Relaxed structures: P42/mnm IrO2(100) on Pna21 CdP2(100)

6 cells of IrO2(100) on 3 of CdP2(100), with [01-1] along [010]; the film is strained by +0.2% and −1.3% in the plane and +0.8% along its normal. The learned potential PET-MAD placed the film on the substrate, for up to three pairs of terminations. DFT then relaxed up to 6 Å on each side of the interface, with the rest of the substrate held and the rest of the film rigid, and the same atoms of each slab alone.

The interface (24 Cd, 36 Ir, 72 O and 48 P atoms), relaxed in r2SCAN+rVV10:
180
Lattice="0 5.4024 0 -15.5102 0 0 0 0 46.08" pbc="T T F"
P -10.988 2.498 6.996
P -5.818 2.498 6.996
P -0.648 2.498 6.996
Cd -12.715 0.645 7.281
Cd -7.545 0.645 7.281
Cd -2.375 0.645 7.281
P -12.099 3.843 8.289
P -6.929 3.843 8.289
P -1.759 3.843 8.289
P -14.8 1.497 8.441
P -9.63 1.497 8.441
P -4.46 1.497 8.441
P -13.722 3.017 9.547
P -8.552 3.017 9.547
P -3.382 3.017 9.547
Cd -15.496 4.845 9.887
Cd -10.326 4.845 9.887
Cd -5.156 4.845 9.887
Cd -12.922 2.16 11.78
Cd -7.752 2.16 11.78
Cd -2.582 2.16 11.78
P -11.135 0.318 12.115
P -5.965 0.318 12.115
P -0.795 0.318 12.115
P -12.153 4.176 13.239
P -6.983 4.176 13.239
P -1.813 4.176 13.239
P -14.738 1.226 13.363
P -9.568 1.226 13.363
P -4.398 1.226 13.363
P -13.72 5.085 14.487
P -8.55 5.085 14.487
P -3.38 5.085 14.487
Cd -15.507 3.242 14.822
Cd -10.337 3.242 14.822
Cd -5.167 3.242 14.822
Cd -12.922 0.541 16.74
Cd -7.752 0.541 16.74
Cd -2.582 0.541 16.74
P -11.135 2.384 17.075
P -5.965 2.384 17.075
P -0.795 2.384 17.075
P -12.153 3.927 18.199
P -6.983 3.927 18.199
P -1.813 3.927 18.199
P -14.738 1.475 18.323
P -9.568 1.475 18.323
P -4.398 1.475 18.323
P -13.72 3.019 19.447
P -8.55 3.019 19.447
P -3.38 3.019 19.447
Cd -15.507 4.861 19.782
Cd -10.337 4.861 19.782
Cd -5.167 4.861 19.782
Cd -7.809 2.014 21.649
Cd -2.488 2.149 21.644
Cd -12.851 2.351 21.791
P -5.991 0.206 22.012
P -11.284 0.252 22.034
P -0.674 0.401 22.043
P -4.297 1.032 23.131
P -7.091 4.066 23.078
P -1.714 4.212 23.105
P -9.508 0.849 23.166
P -14.758 1.539 23.276
P -12.278 4.356 23.453
Cd -5.232 2.947 24.241
P -3.402 4.811 24.298
P -8.713 4.636 24.432
P -13.798 0.179 24.656
Cd -10.167 2.502 24.842
Cd -0.004 3.564 24.932
O -13.116 3.099 25.739
O -3.071 5.333 25.796
O -0.379 1.553 25.926
O -8.181 1.671 25.968
O -10.841 5.253 26.009
O -5.726 3.554 26.194
Ir -14.012 1.576 26.64
Ir -8.975 5.377 26.661
Ir -11.592 3.579 26.798
Ir -1.153 5.383 26.753
Ir -6.465 1.839 26.907
Ir -3.847 3.607 26.879
O -1.963 3.734 27.548
O -14.881 0.043 27.558
O -7.186 0.138 27.569
O -12.257 1.872 27.557
O -4.584 1.949 27.611
O -9.763 3.773 27.595
O -2.032 1.079 28.163
O -14.859 2.808 28.159
O -9.726 1.044 28.282
O -7.196 2.895 28.289
O -12.303 4.677 28.282
O -4.595 4.711 28.26
Ir -9.004 2.717 29.047
Ir -1.185 2.673 28.99
Ir -14.124 4.449 29.043
Ir -11.545 0.896 29.06
Ir -3.79 0.913 29.055
Ir -6.412 4.534 29.052
O -13.356 0.691 29.895
O -5.602 0.739 29.896
O -10.785 2.531 29.888
O -2.986 2.525 29.882
O -8.2 4.336 29.898
O -0.417 4.284 29.866
O -0.411 1.592 30.428
O -8.195 1.633 30.471
O -13.342 3.396 30.47
O -5.597 3.431 30.461
O -10.774 5.231 30.498
O -2.995 5.207 30.453
Ir -8.975 0.012 31.316
Ir -14.141 1.794 31.304
Ir -6.391 1.815 31.308
Ir -11.557 3.606 31.315
Ir -3.797 3.606 31.302
Ir -1.21 5.397 31.295
O -14.938 0.2 32.161
O -7.183 0.2 32.161
O -12.353 2.001 32.161
O -4.598 2.001 32.161
O -9.768 3.802 32.161
O -2.013 3.802 32.161
O -9.768 1.099 32.708
O -2.013 1.099 32.708
O -14.938 2.9 32.708
O -7.183 2.9 32.708
O -12.353 4.7 32.708
O -4.598 4.7 32.708
Ir -11.558 0.899 33.562
Ir -3.803 0.899 33.562
Ir -8.973 2.7 33.562
Ir -1.218 2.7 33.562
Ir -14.143 4.501 33.562
Ir -6.388 4.501 33.562
O -13.349 0.705 34.425
O -5.594 0.705 34.425
O -10.764 2.506 34.425
O -3.009 2.506 34.425
O -8.179 4.307 34.425
O -0.424 4.307 34.425
O -8.179 1.606 34.973
O -0.424 1.606 34.973
O -13.349 3.407 34.973
O -5.593 3.407 34.973
O -10.764 5.207 34.973
O -3.009 5.207 34.973
Ir -14.138 1.793 35.836
Ir -6.383 1.793 35.836
Ir -11.553 3.594 35.836
Ir -3.798 3.594 35.836
Ir -8.968 5.395 35.836
Ir -1.213 5.395 35.836
O -14.915 0.161 36.672
O -7.16 0.161 36.672
O -12.33 1.962 36.672
O -4.575 1.962 36.672
O -9.745 3.763 36.672
O -1.99 3.763 36.672
O -9.752 1.075 37.247
O -1.996 1.075 37.247
O -14.921 2.876 37.247
O -7.166 2.876 37.247
O -12.336 4.677 37.247
O -4.581 4.677 37.247
Ir -11.574 0.93 38.1
Ir -3.819 0.93 38.1
Ir -8.989 2.731 38.1
Ir -1.234 2.731 38.1
Ir -14.159 4.532 38.1
Ir -6.404 4.532 38.1
O -13.177 0.469 39.105
O -5.422 0.469 39.105
O -10.592 2.269 39.105
O -2.837 2.269 39.105
O -8.007 4.07 39.105
O -0.252 4.07 39.105

The strained slab of P42/mnm IrO2(100) alone (36 Ir and 72 O atoms), relaxed in r2SCAN+rVV10:
108
Lattice="0 5.4024 0 -15.5102 0 0 0 0 26.88" pbc="T T F"
O -8.078 1.47 6.882
O -0.323 1.47 6.881
O -13.248 3.271 6.881
O -5.493 3.271 6.881
O -10.663 5.072 6.881
O -2.908 5.072 6.881
Ir -14.134 1.794 7.79
Ir -6.379 1.794 7.79
Ir -11.549 3.595 7.79
Ir -3.794 3.595 7.79
Ir -8.964 5.396 7.79
Ir -1.209 5.396 7.79
O -14.887 0.12 8.599
O -7.132 0.12 8.599
O -12.302 1.921 8.599
O -4.546 1.921 8.599
O -9.717 3.722 8.599
O -1.962 3.722 8.599
O -9.715 1.005 9.248
O -1.96 1.005 9.248
O -14.885 2.806 9.248
O -7.13 2.806 9.248
O -12.3 4.607 9.248
O -4.545 4.607 9.248
Ir -11.541 0.863 10.04
Ir -3.786 0.863 10.04
Ir -8.956 2.664 10.04
Ir -1.2 2.664 10.04
Ir -14.126 4.465 10.04
Ir -6.371 4.465 10.04
O -13.337 0.678 10.892
O -5.582 0.678 10.892
O -10.752 2.478 10.892
O -2.997 2.479 10.892
O -8.167 4.279 10.892
O -0.412 4.279 10.892
O -8.164 1.572 11.466
O -0.409 1.572 11.466
O -13.334 3.373 11.466
O -5.579 3.373 11.466
O -10.749 5.173 11.466
O -2.994 5.173 11.466
Ir -14.128 1.764 12.312
Ir -6.373 1.764 12.312
Ir -11.543 3.565 12.312
Ir -3.788 3.565 12.312
Ir -8.957 5.366 12.312
Ir -1.202 5.366 12.312
O -14.924 0.159 13.165
O -7.169 0.159 13.165
O -12.339 1.96 13.165
O -4.584 1.96 13.165
O -9.754 3.761 13.165
O -1.999 3.761 13.165
O -9.755 1.058 13.711
O -2 1.058 13.711
O -14.925 2.858 13.711
O -7.17 2.858 13.711
O -12.34 4.659 13.711
O -4.585 4.659 13.711
Ir -11.545 0.858 14.566
Ir -3.79 0.858 14.566
Ir -8.96 2.659 14.566
Ir -1.205 2.659 14.566
Ir -14.13 4.46 14.566
Ir -6.375 4.46 14.566
O -13.336 0.664 15.429
O -5.581 0.664 15.429
O -10.751 2.465 15.429
O -2.995 2.465 15.429
O -8.166 4.266 15.429
O -0.411 4.266 15.429
O -8.165 1.565 15.977
O -0.41 1.565 15.977
O -13.335 3.365 15.977
O -5.58 3.365 15.977
O -10.75 5.166 15.977
O -2.995 5.166 15.977
Ir -14.125 1.752 16.84
Ir -6.37 1.752 16.84
Ir -11.54 3.553 16.84
Ir -3.784 3.553 16.84
Ir -8.955 5.354 16.84
Ir -1.2 5.354 16.84
O -14.902 0.12 17.676
O -7.147 0.12 17.676
O -12.317 1.921 17.676
O -4.561 1.921 17.676
O -9.732 3.721 17.676
O -1.976 3.721 17.676
O -9.738 1.034 18.251
O -1.983 1.034 18.251
O -14.908 2.835 18.251
O -7.153 2.835 18.251
O -12.323 4.635 18.251
O -4.568 4.635 18.251
Ir -11.56 0.889 19.104
Ir -3.805 0.889 19.104
Ir -8.975 2.689 19.104
Ir -1.22 2.689 19.104
Ir -14.145 4.49 19.104
Ir -6.39 4.49 19.104
O -13.163 0.427 20.109
O -5.408 0.427 20.109
O -10.578 2.228 20.109
O -2.823 2.228 20.109
O -7.993 4.029 20.109
O -0.238 4.029 20.109
